Relaxed structures: RuAl(110) on WC-ended W2C(110) (ζ-Fe2N structure)

The metal film is strained to fit the substrate, and the learned potential PET-MAD placed it. DFT then relaxed the substrate's upper half and the film's two nearest planes, with the rest of the film rigid.

The substrate's slab alone (12 C and 24 W atoms), relaxed in r2SCAN+rVV10:
36
Lattice="0 5.1952 0 -7.6788 0 0 0 0 29.2233" pbc="T T F"
C -6.541 1.214 5.5
C -2.702 1.382 5.501
W -0.802 0.579 5.801
W -4.642 2.018 5.8
C -4.028 3.89 6.342
C -0.188 3.902 6.342
W -2.106 3.062 6.638
W -5.946 4.73 6.638
W -3.293 0.368 7.41
W -7.132 2.228 7.411
W -4.407 3.017 8.35
W -0.568 4.775 8.35
W -5.637 0.405 9.237
W -1.797 2.193 9.237
C -7.544 1.325 9.292
C -3.704 1.272 9.292
W -6.804 3.019 10.249
C -4.875 3.896 10.202
C -1.036 3.896 10.202
W -2.965 4.774 10.249
W -0.284 0.406 11.167
W -4.123 2.191 11.167
W -1.591 3.028 12.065
W -5.43 4.764 12.066
W -2.724 0.323 13.004
C -4.646 1.313 12.963
C -0.807 1.284 12.963
W -6.564 2.274 13.004
W -3.816 3.024 13.974
W -7.655 4.769 13.974
W -5.239 0.475 14.722
W -1.4 2.123 14.722
W -6.257 3.069 15.49
W -2.419 4.723 15.49
C -0.635 3.733 15.749
C -4.474 4.06 15.751

The strained film alone (12 Al and 12 Ru atoms), relaxed in r2SCAN+rVV10:
24
Lattice="0 5.1952 0 -7.6788 0 0 0 0 29.2233" pbc="T T F"
Al -2.413 0.852 18.119
Ru -4.972 1.718 18.101
Al -7.532 2.584 18.119
Ru -2.413 3.45 18.101
Al -4.972 4.316 18.119
Ru -7.532 5.181 18.101
Al -6.252 0.851 20.14
Al -3.692 2.583 20.14
Al -1.132 4.315 20.14
Ru -1.132 1.717 20.15
Ru -6.252 3.449 20.15
Ru -3.692 5.181 20.15
Al -2.413 0.851 22.188
Ru -4.972 1.717 22.188
Al -7.532 2.583 22.188
Ru -2.412 3.449 22.188
Al -4.972 4.315 22.188
Ru -7.532 5.181 22.188
Al -6.252 0.851 24.293
Ru -1.133 1.717 24.293
Al -3.692 2.583 24.293
Ru -6.252 3.449 24.293
Al -1.133 4.315 24.293
Ru -3.692 5.181 24.293
